Relaxed structures: amorphous Al60Hf28Si12 oxynitride with 44% N

A learned potential made each cell by melting and quenching, and DFT then relaxed it at 0 K.

A cell of the glass, with its volume free (Al25Hf11N25O32Si5), relaxed in r2SCAN+rVV10:
98
Lattice="10.2358 0 0 0 10.2358 0 0 0 10.2358" pbc="T T T"
Hf 10.194 6.263 0.046
O 7.86 9.815 0.049
Al 5.789 6.422 0.123
O 1.719 8.091 0.181
O 2.558 2.824 0.42
Hf 6.56 1.061 0.507
Al 4.412 3.794 0.713
N 6.061 4.713 0.73
Al 2.86 6.685 0.706
N 10.015 3.71 0.838
Si 9.204 9.323 0.832
N 0.075 0.386 0.956
O 8.443 5.867 1.021
N 3.259 0.108 1.15
O 3.434 5.127 1.314
Al 4.88 9.032 1.25
N 7.566 2.61 1.358
O 6.214 7.601 1.393
Al 2.14 9.037 1.711
Hf 1.535 4.236 1.794
O 1.07 6.254 1.765
N 3.564 7.88 2.037
N 5.743 0.285 2.136
Al 7.752 7.095 2.162
N 8.977 8.462 2.224
Al 6.429 3.668 2.346
Al 9.062 3.176 2.463
Si 0.457 0.875 2.609
Hf 3.483 1.516 2.565
N 4.629 3.304 2.644
N 1.547 2.16 2.749
N 1.131 9.647 3.245
O 9.264 1.488 3.314
N 9.935 4.435 3.545
Si 4.042 4.483 3.726
O 2.445 4.743 3.674
Al 4.156 7.571 3.716
Al 5.626 0.031 3.908
N 7.514 3.598 3.885
N 8.029 6.587 3.953
O 4.732 5.907 4.062
Hf 9.84 8.198 4.058
O 5.631 8.52 4.197
N 3.88 0.643 4.377
Si 8.498 4.96 4.365
Al 1.004 5.01 4.623
Al 8.123 1.95 4.674
O 2.944 8.231 4.825
Al 2.211 9.925 4.788
O 6.639 0.946 5.109
O 8.555 9.32 5.105
O 4.238 3.722 5.238
O 0.598 6.674 5.18
Al 3.688 2.037 5.601
Hf 6.912 7.569 5.576
O 0.819 9.183 5.808
O 8.679 4.988 6.038
N 1.95 1.397 6.067
N 9.328 1.856 6.233
N 1.125 4.19 6.193
Al 2.152 7.606 6.305
Al 9.614 10.15 6.292
Al 4.566 5.124 6.374
O 6.112 5.883 6.422
O 3.167 6.135 6.519
Si 0.749 2.582 6.553
Al 5.947 0.346 6.755
Al 9.806 6.219 6.847
N 8.368 7.367 7.02
N 5.928 8.765 7.111
N 4.529 1.468 7.164
Al 2.915 0.515 7.444
Al 7.472 5.536 7.611
N 2.947 8.908 7.574
Al 8.116 2.236 7.705
N 1.016 6.893 7.813
O 7.217 0.72 7.885
O 4.071 4.214 7.875
Hf 2.083 4.937 7.893
O 9.616 9.759 7.986
N 6.945 3.669 8.081
O 1.043 2.913 8.187
Al 5.237 2.889 8.252
Al 4.549 8.391 8.425
Hf 7.633 8.688 8.453
O 9.135 5.283 8.643
Hf 1.077 8.79 8.635
O 2.047 0.696 8.987
O 6.853 6.741 8.99
O 8.884 2.248 9.247
O 4.207 6.961 9.599
O 5.288 9.42 9.725
O 1.72 5.285 9.835
O 9.514 8.159 9.851
Al 3.354 1.288 10.048
Hf 0.471 2.103 9.962
N 4.94 2.228 9.954
Hf 7.962 4.084 10.085

A cell of the glass, with its volume free (Al26Hf12N26O34Si5), relaxed in r2SCAN+rVV10:
103
Lattice="10.5469 0 0 0 10.5469 0 0 0 10.5469" pbc="T T T"
Si 2.305 8.775 0.01
Al 3.694 2.536 0.118
Al 4.253 5.358 0.12
Si 8.966 8.224 0.106
Hf 8.429 1.567 0.185
N 10.182 7.07 0.205
N 1.828 2.516 0.273
O 7.673 7.198 0.324
Hf 5.606 7.805 0.448
O 4.038 0.878 0.634
N 1.221 9.998 0.604
O 2.121 7.347 0.765
O 9.648 2.91 0.926
Al 6.501 3.595 0.955
Al 0.659 3.8 1.02
N 4.675 3.79 1.041
N 8.844 9.59 1.243
O 5.845 9.839 1.255
N 4.456 6.419 1.731
Al 1.623 1.395 1.777
O 7.159 2.135 1.833
Si 10.5 9.679 1.795
Al 0.133 6.696 1.895
Al 7.698 6.379 1.996
O 6.819 4.896 2.107
N 1.31 5.269 2.079
Al 4.254 0.051 2.2
Al 2.705 6.443 2.22
O 6.646 7.741 2.448
O 0.128 0.568 2.603
O 0.863 2.848 2.769
N 0.359 8.379 2.815
O 2.988 1.194 2.908
N 9.217 6.272 2.927
O 3.527 9.073 2.863
Hf 7.057 9.847 2.89
Al 5.05 4.572 3.045
O 5.357 0.639 3.499
Al 10.079 1.932 3.614
Al 7.33 2.484 3.622
Al 1.619 4.243 3.635
Hf 4.905 7.55 3.58
O 3.344 3.863 3.716
O 8.17 0.849 3.899
Al 4.142 2.155 4
N 2.906 6.813 4.146
N 5.767 3.2 4.164
Al 9.583 7.676 4.155
Hf 1.938 8.599 4.213
O 8.443 8.971 4.229
N 8.889 3.255 4.298
Al 9.301 5.028 4.26
O 5.26 5.805 4.433
O 5.851 9.048 4.464
N 0.469 4.684 5.055
O 0.434 1.743 5.192
O 0.424 7.587 5.284
O 8.71 6.353 5.408
Al 8.382 10.323 5.356
Al 3.881 6.07 5.704
Al 10.143 3.191 5.847
N 2.261 9.778 5.806
Hf 4.974 10.383 5.842
N 4.202 1.776 5.88
Al 5.412 3.267 5.995
Al 0.765 6.103 6.187
Al 0.801 0.373 6.288
O 6.917 0.036 6.372
O 4.691 7.479 6.505
N 9.641 10.383 6.618
O 4.454 4.635 6.697
O 2.365 5.969 6.908
Si 8.705 6.772 6.997
O 6.628 2.983 7.223
O 7.892 8.167 7.187
Al 3.388 1.631 7.602
N 9.775 3.246 7.609
Al 2.583 9.538 7.619
N 10.176 6.291 7.721
O 2.279 3.121 7.756
O 7.588 5.793 7.765
N 4.25 10.278 7.793
Al 3.113 4.646 7.871
N 1.613 0.651 8.032
Hf 6.032 7.261 7.954
Hf 8.247 10.205 8.087
Si 6.337 2.514 8.741
Hf 8.922 4.522 8.789
Hf 0.692 2.383 8.933
N 1.693 8.534 8.941
N 4.608 2.279 9.002
N 6.968 0.951 9.214
O 6.306 8.858 9.211
O 9.365 8.916 9.228
Al 0.447 10.053 9.277
N 9.771 0.891 9.37
Hf 0.982 6.481 9.361
O 2.815 5.268 9.529
Hf 5.123 0.054 9.627
N 5.304 6.357 9.567
O 0.19 4.509 9.837
N 7.356 3.436 9.856
O 3.911 8.972 10.466

A cell of the glass, with its volume free (Al24Hf12N26O31Si5), relaxed in r2SCAN+rVV10:
98
Lattice="10.5163 0 0 0 10.5163 0 0 0 10.5163" pbc="T T T"
Hf 1.79 1.288 0.143
N 5.64 1.751 0.121
O 2.663 5.552 0.31
Al 4.876 3.416 0.363
Al 6.279 6.054 0.356
O 10.214 8.482 0.414
O 8.629 2.797 0.623
O 2.643 8.368 0.636
N 1.008 3.296 0.661
Si 4.583 0.66 0.855
Hf 9.228 6.745 0.9
O 7.528 8.324 0.891
N 0.404 0.691 1.526
Al 10.027 2.32 1.487
N 4.961 6.968 1.55
N 7.586 5.662 1.688
O 5.072 9.903 1.718
O 3.393 1.401 1.792
Al 3.816 8.599 1.856
Hf 9.148 9.735 1.866
O 10.478 5.8 2.019
N 4.778 4.062 2.148
Al 3.686 5.624 2.132
Al 0.801 4.314 2.24
Hf 6.733 7.473 2.589
O 8.866 7.793 2.841
Al 8.552 4.458 3.023
Al 1.308 0.086 3.063
N 10.03 3.264 3.072
N 2.306 4.552 3.19
N 2.642 9.318 3.204
N 7.751 10.472 3.171
Hf 3.464 2.449 3.545
Si 5.823 4.301 3.505
O 7.187 3.459 3.56
O 10.355 9.825 3.631
N 3.413 6.736 3.947
O 5.621 8.459 4.066
N 1.724 1.521 4.242
N 6.225 5.884 4.155
Al 9.724 7.16 4.208
Hf 6.051 10.394 4.238
Si 2.381 8.129 4.32
Si 2.114 5.708 4.414
N 0.982 7.088 4.533
Al 0.124 2.412 4.618
N 9.051 5.458 4.643
N 4.391 1.017 4.665
O 4.814 3.68 4.726
Al 8.924 10.272 4.661
Al 4.969 7.003 4.818
O 9.54 1.233 5.372
Al 7.454 5.646 5.549
O 9.329 8.491 5.461
Hf 2.744 0.361 5.849
O 1.907 5.112 5.905
N 7.27 10.151 5.914
Al 10.323 4.951 5.959
N 2.575 8.591 5.97
N 0.324 3.256 6.344
Al 5.271 3.482 6.438
O 4.928 7.228 6.518
O 6.587 4.64 6.745
O 7.463 7.002 6.736
Hf 0.604 8.192 6.707
Al 8.028 8.69 6.684
O 0.69 10.209 6.698
Al 2.256 3.732 7.085
N 10.054 6.288 7.129
N 2.664 1.909 7.249
Hf 10.302 1.478 7.307
O 5.714 1.983 7.272
Al 3.839 8.371 7.314
Al 7.035 0.743 7.351
O 4.05 4.366 7.357
O 4.002 10.109 7.469
N 8.46 1.639 8.07
Hf 5.528 5.957 8.077
Al 8.57 6.785 8.307
N 8.97 8.682 8.311
Hf 4.199 1.338 8.518
Al 0.481 5.928 8.596
O 1.55 4.529 8.673
O 1.432 7.429 8.652
O 4.028 7.297 8.759
O 6.447 10.26 8.757
O 0.557 0.547 9.213
N 6.935 6.939 9.315
O 9.593 5.913 9.626
Al 9.948 9.685 9.607
Al 7.39 8.99 9.675
N 3.311 2.901 9.935
O 5.506 4.776 9.9
Al 2.718 7.233 9.928
Hf 7.666 1.592 9.982
O 3.53 0.197 10.15
Si 2.151 4.072 10.172
N 8.513 10.42 10.507

A cell of the glass, with its volume free (Al26Hf12N26O34Si5), relaxed in r2SCAN+rVV10:
103
Lattice="10.6187 0 0 0 10.6187 0 0 0 10.6187" pbc="T T T"
Al 10.192 6.994 0.058
Si 2.491 8.31 0.099
Al 1.577 2.788 0.168
N 7.025 7.529 0.242
Al 9.294 0.791 0.327
O 8.049 10.121 0.253
O 8.522 2.326 0.495
N 1.455 7.006 0.483
O 2.419 4.349 0.569
Si 6.606 5.978 0.788
N 4.964 5.478 0.968
O 5.616 1.202 1.083
N 2.458 1.408 1.083
N 3.372 9.328 1.213
O 0.28 3.429 1.302
Al 7.393 8.888 1.348
Al 1.552 10.385 1.427
Hf 8.687 4.12 1.558
N 10.436 0.532 1.735
Hf 1.194 5.506 1.838
N 9.836 6.03 1.754
O 6.79 3.176 2.096
O 3.995 3.269 2.323
N 7.223 5.703 2.426
O 6.079 9.348 2.469
Si 3.082 1.955 2.635
Al 0.245 2.135 2.598
O 1.119 9.152 2.714
N 8.571 8.656 2.828
Al 4.368 9.61 2.76
Al 5.985 1.716 2.906
Al 8.661 6.771 3
Al 10.062 9.811 3.019
Hf 5.371 4.544 3.075
O 9.467 3 3.323
N 4.219 0.78 3.358
O 1.915 6.349 3.491
O 7.431 0.831 3.591
N 1.74 2.261 3.626
Al 2.071 8.105 3.759
Al 7.275 9.7 3.776
O 3.797 8.524 4.065
O 4.22 5.379 4.432
N 5.528 2.84 4.453
O 9.246 6.006 4.521
Al 9.616 4.259 4.607
N 9.951 10.55 4.66
O 0.694 4.269 5.029
Al 4.197 1.594 5.076
Hf 8.789 1.523 5.158
O 1.146 8.221 5.218
O 6.435 9.305 5.242
Hf 2.511 5.415 5.4
Al 1.429 2.517 5.488
N 8.332 3.558 5.61
Al 4.73 8.205 5.675
O 2.607 1.126 5.874
Al 10.577 9.417 5.903
Hf 6.536 3.03 6.237
O 6.21 7.121 6.165
O 2.713 3.637 6.382
N 9.224 8.281 6.405
O 7.367 1.091 6.488
O 10.578 1.989 6.456
Hf 9.57 6.361 6.548
N 3.413 7.065 6.507
Al 7.426 8.462 6.486
O 4.885 1.785 6.733
O 4.291 9.67 6.723
Al 1.767 7.816 6.862
N 0.945 6.157 7.155
Al 2.803 10.593 7.222
O 5.482 4.322 7.395
Al 6.322 5.883 7.436
N 1.246 9.542 7.388
Hf 5.75 0.158 7.827
N 8.069 5.771 7.814
Hf 3.697 2.967 8.078
N 7.172 9.196 8.141
Al 10.284 2.151 8.237
Al 3.789 6.74 8.291
O 8.974 3.293 8.567
N 3.519 0.926 8.671
O 5.478 6.831 8.663
Hf 1.224 5.039 8.871
O 6.405 1.599 9.008
N 1.293 2.95 8.955
N 3.323 5.132 8.98
Al 0.44 9.724 9.003
N 9.84 0.492 9.129
Si 8.616 4.8 9.093
O 3.081 8.013 9.243
Al 8.562 9.655 9.196
Al 6.195 8.23 9.408
O 9.871 8.444 9.619
O 5.232 9.677 9.649
N 10.053 5.467 9.718
O 4.519 3.191 10.065
N 7.447 4.697 10.447
O 1.478 9.651 10.393
Si 3.93 4.691 10.533
Hf 4.11 0.422 10.568
Hf 6.545 2.678 10.611

A cell of the glass, with its volume free (Al25Hf11N25O32Si5), relaxed in r2SCAN+rVV10:
98
Lattice="10.5806 0 0 0 10.5806 0 0 0 10.5806" pbc="T T T"
N 10.573 9.237 0.104
Hf 2.037 9.502 0.075
O 5.8 10.146 0.211
Al 7.915 1.86 0.309
Al 2.982 6.577 0.521
Al 7.382 9.484 0.606
N 5.365 3.734 1.351
Al 3.229 1.717 1.472
O 9.518 4.833 1.471
O 2.253 0.188 1.573
O 6.604 6.31 1.72
Al 9.99 9.658 1.847
Hf 8.379 6.78 1.881
O 7.464 1.987 1.999
O 2.19 2.917 2.137
N 3.622 6.16 2.147
O 9.896 0.763 2.16
Al 5.25 5.365 2.182
N 8.249 8.94 2.159
N 4.777 1.172 2.344
Si 5.856 2.474 2.379
Si 10.038 4.742 3.021
N 0.526 8.895 3.07
Al 8.934 1.773 3.177
Al 1.807 10.194 3.26
N 1.081 5.297 3.492
N 9.874 3.223 3.661
N 9.131 6.056 3.718
Al 4.778 10.512 3.693
N 3.359 9.45 3.821
O 6.1 2.86 3.919
Hf 1.375 3.068 3.886
Al 7.949 9.625 3.894
O 5.313 5.451 4.011
Hf 3.088 5.69 3.994
Hf 0.391 7.219 4.176
O 6.184 9.534 4.223
O 1.709 1.127 4.301
O 8.35 0.711 4.503
N 3.241 3.713 4.962
Al 4.884 2.786 5.145
N 2.332 7.26 5.226
Si 3.051 8.838 5.348
O 4.461 0.993 5.388
Si 5.841 5.386 5.527
N 8.371 8.821 5.473
Al 8.907 5.678 5.601
O 7.206 6.264 5.702
Al 2.62 0.979 5.838
Hf 6.38 8.248 5.933
N 10.34 6.766 6.146
O 0.725 3.515 6.158
O 5.937 3.904 6.167
O 4.47 8.96 6.247
N 2.055 9.895 6.218
O 4.8 6.241 6.403
Hf 8.221 0.279 6.618
Al 2.4 3.748 6.651
O 8.628 4.295 6.68
Al 1.512 6.712 6.83
Al 5.254 0.134 6.949
O 6.5 1.503 6.928
Al 9.346 8.187 6.873
N 2.81 2.106 7.323
Al 10.04 3.441 7.355
N 6.671 9.543 7.435
N 2.506 5.343 7.632
Al 1.094 9.693 7.657
N 9.814 9.833 7.732
N 9.069 1.908 7.813
Hf 7.087 3.252 7.88
Al 4.393 5.591 8.12
O 1.21 7.967 8.098
O 8.682 7.235 8.185
N 4.366 0.113 8.566
O 5.228 4.045 8.599
Si 3.018 1.23 8.741
O 5.693 6.725 8.721
O 0.098 4.337 8.919
N 1.574 0.295 9.111
Hf 9.969 0.692 9.313
O 7.816 4.671 9.3
Al 1.705 5.125 9.307
Al 7.469 6.539 9.3
Hf 5.249 8.714 9.318
Hf 10.372 7.54 9.617
O 6.584 2.124 9.748
Al 5.244 0.992 9.959
O 3.45 5.103 10.029
N 3.67 2.028 10.209
O 7.047 8.097 10.197
Al 4.589 3.704 10.264
Al 9.371 4.417 10.271
N 3.565 8.18 10.299
O 8.337 0.193 10.43
O 9.4 2.602 10.431
N 1.216 6.445 10.478
O 8.913 6.45 10.513

A cell of the glass, with its volume free (Al26Hf12N26O34Si5), relaxed in r2SCAN+rVV10:
103
Lattice="10.5547 0 0 0 10.5547 0 0 0 10.5547" pbc="T T T"
Hf 10.23 2.374 0.08
O 2.291 7.693 0.121
O 6.874 8.382 0.326
N 4.769 6.594 0.438
Si 5.229 8.24 0.421
O 2.334 5.056 0.618
N 10.185 9.381 0.601
O 6.019 0.45 0.932
O 1.67 2.301 0.979
O 8.49 6.342 1.161
Al 7.706 0.797 1.364
Al 2.901 6.616 1.39
N 4.496 8.988 1.749
Al 1.786 3.866 1.837
N 10.403 4.025 1.755
Al 7.816 8.003 1.818
O 1.878 10.022 1.8
O 9.929 1.23 1.945
Si 4.933 0.031 2.081
Al 2.275 1.134 2.116
O 3.957 1.273 2.101
Al 5.467 5.954 2.06
Si 9.845 10.073 2.133
N 8.15 9.838 2.401
N 5.693 4.285 2.723
Hf 10.062 5.949 2.709
N 7.572 1.954 2.797
N 1.312 6.937 2.751
O 6.454 7.322 2.839
N 3.932 6.415 3.067
Al 1.563 8.775 3.107
Hf 9.526 2.901 3.276
Si 6.838 3.351 3.374
N 2.755 4.053 3.447
Al 4.537 8.133 3.418
O 5.591 10.462 3.578
O 1.796 1.491 3.749
O 8.81 7.345 3.668
N 0.038 9.697 3.735
Al 7.311 0.146 3.918
Al 4.479 4.834 4.088
Al 2.006 5.678 4.116
O 3.014 9.044 4.052
N 0.134 4.851 4.348
N 7.915 3.83 4.574
Al 2.827 2.671 4.702
Al 6.952 7.473 4.686
Al 0.717 0.621 4.84
Al 9.574 8.472 4.916
N 10.119 2.081 5.052
O 5.964 5.853 5.114
N 5.346 8.369 5.134
O 7.931 9.375 5.127
O 4.082 1.504 5.231
O 7.02 1.096 5.45
Hf 4.055 10.075 5.491
Si 0.206 3.742 5.648
O 4.426 3.858 5.658
O 2.904 5.848 5.728
N 1.724 3.276 6.201
O 7.948 7.12 6.232
N 0.208 8 6.193
N 1.722 0.289 6.336
Hf 8.463 2.252 6.346
Hf 7.494 5.088 6.34
Hf 4.489 7.029 6.449
Al 7.174 10.204 6.631
N 9.558 4.065 6.806
Al 1.515 9.109 6.847
Al 3.128 4.294 6.893
Hf 5.14 2.205 6.982
N 3.3 8.629 7.014
N 5.305 0.08 7.29
N 6.928 3.373 7.307
O 8.685 0.552 7.371
Al 10.521 7.429 7.929
Hf 1.845 1.729 7.953
N 3.547 2.757 7.989
N 5.835 6.663 7.951
Al 7.559 7.447 8.036
O 7.279 9.275 8.18
Al 3.98 9.721 8.277
Al 9.865 4.551 8.526
O 3.385 5.356 8.481
O 8.319 5.748 8.498
O 0.814 8.933 8.551
O 0.533 5.925 8.686
O 9.115 7.978 8.786
O 2.777 0.141 9.108
O 5.89 1.96 9.143
O 0.876 3.524 9.149
Al 7.071 3.245 9.17
Hf 9.408 9.979 9.183
O 0.319 0.947 9.292
Al 5.034 5.755 9.333
Hf 6.388 0.116 9.473
Al 1.895 5.04 9.457
O 4.858 9.161 9.667
N 8.797 3.681 9.872
O 6.351 4.685 9.995
N 8.264 0.823 10.194
Al 8.029 5.355 10.281
Hf 1.631 9.45 10.398
